Relaxed structures from a DFT study of Na on C's site in C (Fd-3m)

They can include metastable forms and reference structures, such as a clean host or a free molecule. Learned potentials proposed many of the starting structures, and made any amorphous part.

A periodic cell (C255Na, net moment 3 μB), relaxed in HSE06:
256
Lattice="-7.0907 7.0907 7.0907 7.0907 -7.0907 7.0907 7.0907 7.0907 -7.0907" pbc="T T T"
C 6.232 6.189 -6.175
C 7.124 5.316 -5.284
C 5.314 7.087 -5.313
C 6.211 4.425 -4.417
C 4.431 6.205 -4.427
C 6.202 7.975 -4.431
C 3.547 3.544 -3.542
C 7.094 3.541 -3.537
C 5.319 5.316 -3.54
C 3.543 7.093 -3.54
C 7.091 7.088 -3.542
C 5.315 8.865 -3.542
C 2.663 2.663 -2.659
C 6.204 2.656 -2.655
C 9.751 2.659 -2.657
C 4.432 4.432 -2.657
C 7.98 4.432 -2.655
C 2.658 6.205 -2.657
C 6.204 6.204 -2.657
C 4.43 7.977 -2.657
C 2.658 9.753 -2.655
C 3.546 1.773 -1.772
C 7.087 1.774 -1.77
C 10.639 1.778 -1.769
C 5.317 3.546 -1.771
C 8.862 3.548 -1.77
C 1.782 3.555 -1.773
C 3.546 5.32 -1.771
C 7.09 5.319 -1.771
C 1.772 7.09 -1.771
C 5.316 7.089 -1.771
C 3.545 8.864 -1.771
C 1.775 10.635 -1.77
C 2.66 0.887 -0.887
C 6.202 0.887 -0.885
C 9.72 0.915 -0.871
C 0.903 2.676 -0.888
C 4.431 2.659 -0.886
C 7.959 2.676 -0.884
C 2.663 4.436 -0.887
C 6.199 4.436 -0.885
C 0.886 6.205 -0.886
C 4.431 6.205 -0.886
C 2.663 7.973 -0.885
C 6.199 7.973 -0.887
C 0.903 9.733 -0.884
C 7.085 0.002 0.002
C 1.775 1.774 -0.002
C 5.316 1.773 0
C 8.829 1.806 0.002
C 3.545 3.546 -0.001
C 7.081 3.555 0
C 1.772 5.319 -0.001
C 5.316 5.32 -0.001
C -0.001 7.089 0
C 3.546 7.089 -0.001
C 1.782 8.854 0
C 0.033 10.603 0.002
C 10.429 0.207 0.207
C 2.66 -0.887 0.887
C 6.202 -0.885 0.887
C 9.72 -0.871 0.915
C 0.886 0.885 0.885
C 4.43 0.882 0.882
C 7.962 0.893 0.894
C 11.506 0.915 0.915
C 2.658 2.656 0.882
C 6.199 2.663 0.887
C 9.742 2.674 0.894
C 0.882 4.432 0.882
C 4.43 4.432 0.885
C 7.973 4.436 0.887
C 2.658 6.204 0.885
C 6.204 6.205 0.885
C 0.889 7.973 0.887
C 4.432 7.977 0.885
C -0.88 9.735 0.894
C 2.663 9.747 0.887
C 0.9 11.516 0.894
C 3.546 -1.772 1.773
C 7.087 -1.77 1.774
C 10.639 -1.769 1.778
C 1.775 -0.002 1.774
C 5.316 0 1.773
C 8.829 0.002 1.806
C -0.003 1.77 1.77
C 3.545 1.763 1.763
C 7.082 1.777 1.777
C 10.634 1.806 1.806
C 1.768 3.541 1.765
C 5.315 3.544 1.77
C 8.858 3.554 1.777
C -0.01 5.318 1.763
C 3.543 5.316 1.768
C 7.091 5.321 1.77
C -1.774 7.089 1.773
C 1.771 7.088 1.77
C 5.319 7.093 1.768
C 0.004 8.855 1.777
C 3.547 8.865 1.77
C -1.772 10.603 1.806
C 1.78 10.632 1.777
C 4.429 2.642 2.642
C 2.651 4.425 2.645
C 0.869 6.202 2.642
C 2.663 -2.659 2.663
C 6.204 -2.655 2.656
C 9.751 -2.657 2.66
C 0.903 -0.888 2.676
C 4.431 -0.886 2.659
C 7.959 -0.884 2.676
C 2.658 0.882 2.656
C 6.199 0.886 2.663
C 9.742 0.893 2.674
C -2.662 2.676 2.676
C 0.882 2.656 2.656
C 7.973 2.663 2.663
C -0.891 4.432 2.656
C 6.202 4.434 2.659
C -2.66 6.205 2.659
C 4.431 6.205 2.655
C -0.887 7.973 2.663
C 2.66 7.975 2.659
C -2.658 9.733 2.676
C 0.889 9.746 2.663
C 3.547 -3.542 3.545
C 7.094 -3.537 3.541
C 5.317 -1.771 3.546
C 8.862 -1.77 3.549
C 3.545 -0.001 3.546
C 1.768 1.765 3.541
C 5.315 1.77 3.545
C -0.009 3.541 3.541
C 3.543 3.512 3.512
C 7.087 3.548 3.548
C -1.775 5.319 3.546
C 1.739 5.316 3.512
C 5.314 5.322 3.541
C -3.544 7.09 3.546
C -0.004 7.088 3.545
C 3.548 7.087 3.541
C 1.775 8.861 3.548
C 1.782 -1.773 3.555
C 7.081 0 3.555
C 8.858 1.777 3.554
C -3.546 3.555 3.555
C -1.773 8.854 3.555
C 6.211 -4.417 4.425
C 4.432 -2.657 4.432
C 7.98 -2.655 4.432
C 2.663 -0.887 4.436
C 6.199 -0.885 4.436
C 0.882 0.882 4.432
C 4.43 0.884 4.432
C 7.973 0.886 4.436
C 2.651 2.645 4.425
C -0.891 2.656 4.432
C 6.202 2.659 4.434
C -2.661 4.436 4.436
C 0.871 4.425 4.425
C 4.416 4.403 4.403
C 7.977 4.434 4.434
C -4.43 6.205 4.432
C -0.889 6.204 4.432
C 2.63 6.189 4.403
C 6.232 6.22 4.403
C -2.659 7.973 4.436
C 0.885 7.975 4.434
C 4.447 8.006 4.403
C 3.339 5.112 5.112
C 5.524 7.297 5.112
C 7.124 -5.284 5.317
C 5.319 -3.54 5.316
C 3.546 -1.771 5.32
C 7.09 -1.771 5.319
C 1.772 -0.001 5.319
C 5.316 -0.001 5.32
C -0.01 1.763 5.318
C 3.543 1.768 5.316
C 7.091 1.77 5.321
C -1.775 3.546 5.319
C 1.739 3.512 5.317
C 5.314 3.541 5.322
C -3.545 5.32 5.32
C -0.006 5.316 5.316
C 7.095 5.322 5.322
C -5.314 7.093 5.316
C -1.774 7.089 5.32
C 1.767 7.087 5.322
C 6.232 -6.176 6.189
C 4.431 -4.427 6.205
C 2.658 -2.657 6.205
C 6.204 -2.657 6.204
C 0.886 -0.886 6.205
C 4.431 -0.886 6.205
C 2.658 0.884 6.204
C 6.204 0.884 6.206
C 0.869 2.642 6.203
C -2.66 2.659 6.205
C 4.431 2.655 6.205
C -4.43 4.432 6.205
C -0.889 4.432 6.204
C 2.63 4.403 6.189
C 6.232 4.403 6.22
C -6.2 6.205 6.205
C -2.66 6.205 6.205
C 0.881 6.205 6.205
Na 4.431 6.205 6.205
C 5.314 -5.313 7.087
C 3.543 -3.54 7.093
C 7.091 -3.542 7.088
C 1.772 -1.771 7.091
C 5.316 -1.771 7.089
C -0.001 0 7.089
C 3.546 -0.001 7.089
C -1.774 1.773 7.089
C 1.771 1.77 7.088
C 5.319 1.768 7.093
C -3.544 3.546 7.091
C -0.004 3.544 7.088
C 3.548 3.541 7.087
C -5.314 5.316 7.093
C -1.774 5.32 7.089
C 1.767 5.322 7.087
C -7.087 7.087 7.087
C -3.545 7.089 7.089
C 5.524 5.112 7.297
C 6.202 -4.431 7.976
C 4.43 -2.657 7.977
C 2.663 -0.885 7.973
C 6.199 -0.887 7.973
C 0.889 0.886 7.973
C 4.432 0.884 7.977
C -0.887 2.663 7.973
C 2.66 2.659 7.976
C -2.659 4.436 7.973
C 0.885 4.434 7.976
C 4.447 4.403 8.006
C 5.315 -3.542 8.865
C 3.545 -1.771 8.864
C 1.782 0 8.854
C 0.004 1.777 8.855
C 3.547 1.77 8.865
C 1.775 3.548 8.861
C -1.773 3.555 8.854
C 0.903 -0.884 9.733
C -0.88 0.893 9.735
C 2.663 0.886 9.747
C -2.658 2.676 9.733
C 0.889 2.663 9.746
C 2.658 -2.655 9.753
C 1.775 -1.77 10.635
C 0.033 0.002 10.603
C -1.772 1.806 10.603
C 1.78 1.777 10.632
C 0.9 0.893 11.516

A periodic cell (C255Na, charge -1), relaxed in r2SCAN:
256
Lattice="-7.1201 7.1201 7.1201 7.1201 -7.1201 7.1201 7.1201 7.1201 -7.1201" pbc="T T T"
C 6.228 6.233 -6.229
C 7.118 5.344 -5.339
C 5.339 7.122 -5.339
C 8.005 6.23 -4.454
C 6.227 4.471 -4.43
C 4.448 6.237 -4.444
C 7.117 3.561 -3.557
C 8.891 5.335 -3.565
C 3.56 7.124 -3.559
C 7.118 7.121 -3.559
C 3.555 3.566 -3.55
C 5.339 5.352 -3.548
C 2.665 2.67 -2.664
C 6.228 2.67 -2.667
C 8.004 4.446 -2.67
C 4.448 4.455 -2.663
C 2.665 6.235 -2.664
C 6.228 6.236 -2.664
C 4.449 8.012 -2.669
C 2.679 9.796 -2.675
C 3.56 1.779 -1.778
C 7.118 1.778 -1.779
C 8.889 3.549 -1.78
C 1.781 3.557 -1.776
C 5.34 3.56 -1.778
C 3.56 5.34 -1.776
C 7.118 5.34 -1.779
C 1.774 7.126 -1.773
C 5.339 7.122 -1.777
C 3.56 8.901 -1.781
C 1.807 10.711 -1.775
C 2.669 0.89 -0.89
C 6.23 0.89 -0.89
C 9.789 0.89 -0.89
C 0.889 2.668 -0.889
C 4.454 2.665 -0.888
C 8.005 2.665 -0.891
C 11.569 2.667 -0.891
C 2.686 4.433 -0.885
C 9.772 4.43 -0.892
C 6.229 4.45 -0.889
C 0.907 6.21 -0.861
C 4.449 6.231 -0.888
C 8.008 6.23 -0.891
C 2.665 8.01 -0.89
C 6.229 8.01 -0.89
C 4.449 9.789 -0.892
C 3.56 0 -0.002
C 7.118 0.002 -0.001
C 10.679 0.002 0
C 1.779 1.779 0
C 5.342 1.778 -0.001
C 8.899 1.779 -0.001
C 0.001 3.555 0.002
C 3.569 3.55 -0.001
C 7.119 3.56 -0.001
C 10.678 3.556 -0.001
C 1.807 5.309 -0.004
C 5.34 5.341 -0.001
C 8.898 5.339 -0.003
C 3.56 7.119 0.001
C 1.774 8.894 -0.006
C 5.339 8.898 -0.002
C 0.161 6.95 0.165
C 9.785 -0.884 0.891
C 0.885 0.889 0.886
C 4.45 0.889 0.888
C 8.009 0.891 0.889
C 11.574 0.892 0.886
C -0.89 2.668 0.89
C 2.673 2.666 0.89
C 6.231 2.67 0.889
C 9.792 2.67 0.887
C 0.895 4.437 0.896
C 4.453 4.447 0.89
C 8.01 4.454 0.886
C -0.855 6.204 0.914
C 2.679 6.224 0.895
C 6.23 6.236 0.885
C 0.905 7.981 0.906
C 4.449 8.008 0.889
C -0.902 9.825 0.923
C 2.665 9.785 0.884
C 0.887 11.57 0.887
C 10.674 -1.769 1.786
C 1.77 0 1.77
C 5.338 -0.002 1.774
C 8.9 0.004 1.778
C -0.001 1.778 1.781
C 3.559 1.778 1.777
C 7.121 1.782 1.776
C 10.688 1.779 1.771
C -1.778 3.556 1.783
C 1.783 3.553 1.783
C 5.343 3.563 1.777
C 8.902 3.563 1.774
C -0.005 5.306 1.812
C 3.565 5.337 1.783
C 7.118 5.351 1.769
C -1.772 7.122 1.783
C 1.806 7.124 1.809
C 5.34 7.121 1.779
C -0.003 8.894 1.782
C 3.56 8.896 1.78
C -1.78 10.72 1.819
C 1.776 10.676 1.775
C 9.785 -2.665 2.675
C 4.442 -0.9 2.651
C 8.006 -0.886 2.672
C -0.891 0.891 2.671
C 2.653 0.887 2.652
C 6.23 0.889 2.668
C 9.805 0.895 2.655
C -2.667 2.67 2.667
C 0.89 2.666 2.674
C 4.454 2.667 2.671
C 8.015 2.676 2.659
C -0.886 4.43 2.689
C 2.673 4.447 2.673
C 6.234 4.469 2.651
C -2.666 6.232 2.669
C 0.895 6.223 2.682
C 4.453 6.23 2.673
C -0.89 8.011 2.673
C 2.685 8.005 2.686
C 6.229 8.009 2.669
C -2.678 9.8 2.689
C 0.886 9.786 2.668
C 4.448 9.783 2.665
C 2.665 11.565 2.665
C 5.34 -1.82 3.522
C 3.525 -0.003 3.523
C 8.926 1.776 3.532
C 7.115 3.594 3.528
C 8.896 -1.776 3.565
C 7.117 0.006 3.559
C -1.78 1.779 3.561
C 1.778 1.777 3.56
C 5.348 1.778 3.557
C -0.002 3.549 3.571
C -3.555 3.563 3.558
C 3.564 3.558 3.563
C -1.777 5.337 3.563
C 1.782 5.337 3.566
C 5.342 5.344 3.557
C -3.561 7.122 3.563
C 0.001 7.118 3.564
C 3.568 7.121 3.569
C -1.782 8.902 3.566
C 1.78 8.896 3.562
C 5.34 8.898 3.56
C 3.554 10.669 3.554
C 4.442 -2.69 4.441
C 2.653 -0.899 4.442
C 6.218 -0.926 4.417
C 4.425 0.869 4.418
C 8.025 0.919 4.435
C 6.265 2.696 4.427
C 8.015 4.463 4.444
C -4.447 6.234 4.45
C 6.231 6.232 4.45
C 2.665 9.784 4.449
C 8.007 -2.67 4.454
C 0.888 0.889 4.45
C -0.89 2.664 4.456
C 2.673 2.668 4.453
C 0.89 4.446 4.454
C -2.667 4.453 4.45
C 4.453 4.451 4.452
C -0.889 6.23 4.451
C 2.672 6.23 4.454
C -2.67 8.011 4.452
C 0.889 8.009 4.451
C 4.454 8.008 4.454
C 5.114 -0.247 5.098
C 7.281 1.95 5.176
C 7.118 -5.342 5.342
C 5.338 -3.567 5.338
C 3.524 -1.819 5.338
C 7.119 -1.785 5.346
C 1.775 -0.003 5.338
C -0.002 1.778 5.343
C 3.559 1.774 5.347
C -1.78 3.559 5.341
C 1.777 3.561 5.343
C 5.347 3.566 5.341
C -3.551 5.35 5.341
C -0.001 5.34 5.341
C 3.558 5.344 5.342
C 7.121 5.345 5.338
C -5.341 7.121 5.341
C -1.778 7.122 5.341
C 1.779 7.121 5.341
C 5.342 7.122 5.342
C 3.559 8.898 5.341
C 6.23 -6.23 6.23
C 6.23 -2.675 6.23
C 4.423 -0.927 6.21
C 2.667 0.89 6.23
Na 6.063 0.889 6.23
C 0.888 2.67 6.231
C 8.027 2.69 6.201
C -0.891 4.449 6.23
C -4.434 4.467 6.225
C 2.652 4.47 6.233
C 6.23 4.454 6.231
C -2.666 6.235 6.228
C 0.884 6.235 6.231
C 4.449 6.233 6.231
C 4.423 2.707 6.251
C 7.118 -7.119 7.119
C 5.342 -5.342 7.119
C 5.347 -1.786 7.119
C -0.002 0.002 7.118
C 3.559 0.006 7.113
C 1.775 1.782 7.123
C -3.56 3.56 7.116
C -0.002 3.56 7.119
C 3.524 3.599 7.122
C 7.119 3.565 7.115
C -5.339 5.343 7.117
C -1.78 5.34 7.118
C 5.338 5.347 7.122
C 1.769 5.351 7.12
C 5.114 2.027 7.362
C 4.453 -2.671 8.008
C 2.673 -0.888 8.008
C 0.888 0.891 8.01
C 4.425 0.911 8.043
C -0.892 2.664 8.004
C 2.653 2.679 8.019
C -2.672 4.445 8.004
C 0.884 4.454 8.01
C 4.442 4.47 8.02
C -4.455 6.229 8.005
C -0.892 6.23 8.008
C 3.564 -1.778 8.898
C 1.778 0.003 8.901
C -0.002 1.779 8.9
C 3.525 1.783 8.937
C -1.781 3.548 8.889
C 1.77 3.565 8.905
C -3.565 5.334 8.89
C -0.003 5.339 8.897
C 2.673 -2.667 9.787
C 0.89 -0.886 9.786
C 2.653 0.893 9.808
C 0.885 2.67 9.794
C -0.893 4.429 9.77
C 1.783 -1.773 10.677
C -0.001 0.001 10.68
C 1.77 1.78 10.69
C -0.003 3.556 10.679
C 0.885 0.891 11.575
C -0.892 2.667 11.57
C 0.889 -0.888 13.349

A periodic cell (C255Na, charge -1), relaxed in HSE06:
256
Lattice="-7.0907 7.0907 7.0907 7.0907 -7.0907 7.0907 7.0907 7.0907 -7.0907" pbc="T T T"
C 6.203 6.207 -6.204
C 7.089 5.322 -5.317
C 5.318 7.093 -5.317
C 6.203 4.452 -4.411
C 4.431 6.211 -4.426
C 7.972 6.205 -4.435
C 8.855 5.313 -3.55
C 7.089 3.546 -3.541
C 3.54 3.551 -3.535
C 5.318 5.33 -3.533
C 3.546 7.094 -3.545
C 2.655 2.659 -2.653
C 6.203 2.66 -2.656
C 4.431 4.437 -2.652
C 7.972 4.428 -2.658
C 2.655 6.21 -2.653
C 6.203 6.21 -2.653
C 4.431 7.979 -2.658
C 2.667 9.755 -2.664
C 3.546 1.772 -1.77
C 7.089 1.771 -1.771
C 10.636 1.771 -1.772
C 1.774 3.543 -1.769
C 5.318 3.546 -1.77
C 8.854 3.535 -1.772
C 3.546 5.318 -1.769
C 7.089 5.318 -1.772
C 1.766 7.096 -1.767
C 5.317 7.093 -1.77
C 3.545 8.864 -1.773
C 1.799 10.665 -1.768
C 2.659 0.886 -0.886
C 6.205 0.886 -0.886
C 9.749 0.886 -0.886
C 0.886 2.658 -0.885
C 4.436 2.654 -0.884
C 7.972 2.654 -0.887
C 11.522 2.656 -0.887
C 2.675 4.415 -0.881
C 6.204 4.432 -0.885
C 9.732 4.412 -0.888
C 0.904 6.186 -0.858
C 4.431 6.206 -0.885
C 7.975 6.204 -0.887
C 2.654 7.977 -0.886
C 4.431 9.749 -0.888
C 3.546 0 -0.002
C 7.089 0.002 -0.001
C 10.636 0.002 0
C 1.772 1.772 0
C 5.32 1.771 -0.001
C 8.863 1.772 -0.001
C 0.002 3.541 0.003
C 3.555 3.536 -0.001
C 7.09 3.546 -0.001
C 10.635 3.541 -0.001
C 1.799 5.289 -0.004
C 5.318 5.319 -0.001
C 8.862 5.317 -0.002
C 3.545 7.09 0.001
C 1.766 8.858 -0.005
C 5.317 8.861 -0.002
C 0.155 6.929 0.162
C 9.746 -0.881 0.887
C 0.882 0.886 0.882
C 4.432 0.885 0.884
C 7.977 0.887 0.885
C 11.527 0.888 0.882
C -0.885 2.658 0.887
C 2.662 2.656 0.886
C 6.205 2.659 0.885
C 9.753 2.659 0.883
C 0.891 4.421 0.893
C 4.435 4.429 0.886
C 7.978 4.435 0.883
C -0.852 6.178 0.913
C 2.667 6.199 0.891
C 6.205 6.21 0.881
C 0.904 7.949 0.905
C 4.431 7.975 0.885
C 2.655 9.744 0.881
C -0.893 9.786 0.923
C 0.884 11.522 0.883
C 10.631 -1.762 1.779
C 1.763 0 1.762
C 5.317 -0.002 1.767
C 8.865 0.004 1.771
C 0 1.771 1.773
C 3.545 1.771 1.769
C 7.093 1.775 1.769
C 10.645 1.772 1.764
C -1.77 3.542 1.776
C 1.776 3.539 1.776
C 5.321 3.548 1.769
C 8.866 3.548 1.767
C -0.004 5.285 1.806
C 3.55 5.316 1.775
C 7.09 5.33 1.761
C -1.764 7.091 1.778
C 1.799 7.095 1.802
C 5.318 7.092 1.772
C 0 8.857 1.776
C 3.546 8.86 1.773
C 1.769 10.632 1.769
C -1.772 10.676 1.812
C 4.425 -0.896 2.64
C 2.642 0.885 2.64
C 9.766 0.891 2.643
C 7.982 2.665 2.648
C 6.209 4.451 2.64
C 9.745 -2.654 2.664
C 7.975 -0.883 2.659
C -0.887 0.887 2.66
C 6.205 0.886 2.656
C -2.656 2.659 2.657
C 0.887 2.655 2.663
C 4.435 2.657 2.659
C -0.882 4.412 2.679
C 2.662 4.429 2.662
C -2.655 6.206 2.66
C 0.891 6.198 2.67
C 4.435 6.205 2.662
C -0.885 7.978 2.663
C 2.675 7.972 2.676
C 0.884 9.746 2.659
C 4.431 9.743 2.654
C -2.666 9.759 2.678
C 2.655 11.517 2.654
C 5.318 -1.812 3.506
C 8.86 -1.768 3.55
C -0.002 0.001 3.546
C 3.51 -0.003 3.507
C 7.091 0.006 3.543
C -1.773 1.772 3.547
C 1.771 1.77 3.545
C 5.326 1.773 3.541
C 8.89 1.768 3.517
C -3.54 3.548 3.543
C 3.55 3.544 3.547
C 7.086 3.579 3.512
C -1.77 5.315 3.549
C 5.321 5.322 3.542
C -3.546 7.092 3.55
C 0.002 7.088 3.55
C 1.774 8.86 3.548
C 5.318 8.861 3.545
C 3.54 10.626 3.54
C -0.001 3.534 3.557
C 1.776 5.315 3.552
C 3.555 7.092 3.555
C -1.774 8.865 3.552
C 4.425 -2.678 4.422
C 7.975 -2.659 4.435
C 2.643 -0.895 4.423
C 6.198 -0.923 4.396
C 0.885 0.886 4.432
C 4.405 0.869 4.395
C 7.995 0.914 4.413
C -0.886 2.653 4.438
C 2.662 2.657 4.434
C 6.238 2.685 4.405
C -2.656 4.434 4.432
C 0.887 4.428 4.436
C 4.435 4.432 4.434
C 7.982 4.443 4.426
C -4.429 6.208 4.432
C -0.885 6.204 4.433
C 2.662 6.205 4.435
C 6.205 6.206 4.432
C -2.659 7.978 4.435
C 0.886 7.976 4.433
C 4.436 7.975 4.436
C 2.655 9.744 4.431
C 5.087 -0.252 5.067
C 7.245 1.934 5.157
C 7.089 -5.319 5.32
C 5.317 -3.551 5.317
C 3.51 -1.811 5.315
C 7.091 -1.776 5.324
C 1.768 -0.002 5.316
C -0.002 1.77 5.321
C 3.545 1.766 5.324
C -1.773 3.544 5.319
C 1.771 3.546 5.321
C 5.326 3.55 5.318
C -3.536 5.327 5.319
C 0 5.318 5.319
C 3.545 5.322 5.32
C 7.093 5.322 5.316
C -5.318 7.092 5.319
C -1.77 7.092 5.32
C 1.772 7.091 5.319
C 5.32 7.092 5.32
C 6.205 -6.204 6.205
C 6.205 -2.663 6.204
C 4.405 -0.924 6.187
C -0.887 0.886 6.205
C 2.656 0.886 6.205
Na 6.011 0.886 6.205
C 0.885 2.659 6.205
C 4.405 2.696 6.222
C 7.995 2.678 6.177
C -4.416 4.448 6.2
C -0.887 4.431 6.204
C 6.205 4.435 6.205
C 2.641 4.451 6.206
C -6.205 6.206 6.203
C -2.654 6.209 6.203
C 0.882 6.209 6.205
C 4.432 6.207 6.205
C 7.089 -7.09 7.089
C 5.32 -5.319 7.089
C 5.326 -1.778 7.091
C -0.002 0.002 7.089
C 3.545 0.006 7.085
C 1.768 1.775 7.093
C -3.545 3.545 7.087
C -0.002 3.545 7.09
C 7.091 3.548 7.085
C 3.51 3.584 7.094
C -5.317 5.32 7.087
C -1.772 5.318 7.089
C 1.763 5.329 7.091
C 5.317 5.324 7.092
C 5.087 2.024 7.343
C 4.435 -2.66 7.976
C 2.662 -0.885 7.975
C 0.885 0.887 7.977
C 4.405 0.904 8.015
C -0.888 2.653 7.971
C 2.643 2.668 7.986
C -2.66 4.426 7.971
C 0.882 4.435 7.977
C 4.425 4.451 7.987
C -4.436 6.204 7.972
C -0.887 6.204 7.975
C 3.55 -1.771 8.862
C 1.771 0.003 8.865
C -0.002 1.772 8.863
C 3.51 1.776 8.902
C -1.773 3.534 8.852
C 1.764 3.551 8.869
C -3.55 5.312 8.853
C -0.002 5.317 8.86
C 2.662 -2.656 9.747
C 0.887 -0.883 9.746
C -0.887 0.886 9.749
C -0.888 4.411 9.729
C 2.642 0.888 9.769
C 0.882 2.658 9.754
C 1.776 -1.767 10.633
C 0 0.001 10.636
C 1.763 1.773 10.647
C -0.002 3.542 10.635
C 0.882 0.887 11.527
C -0.887 2.656 11.522
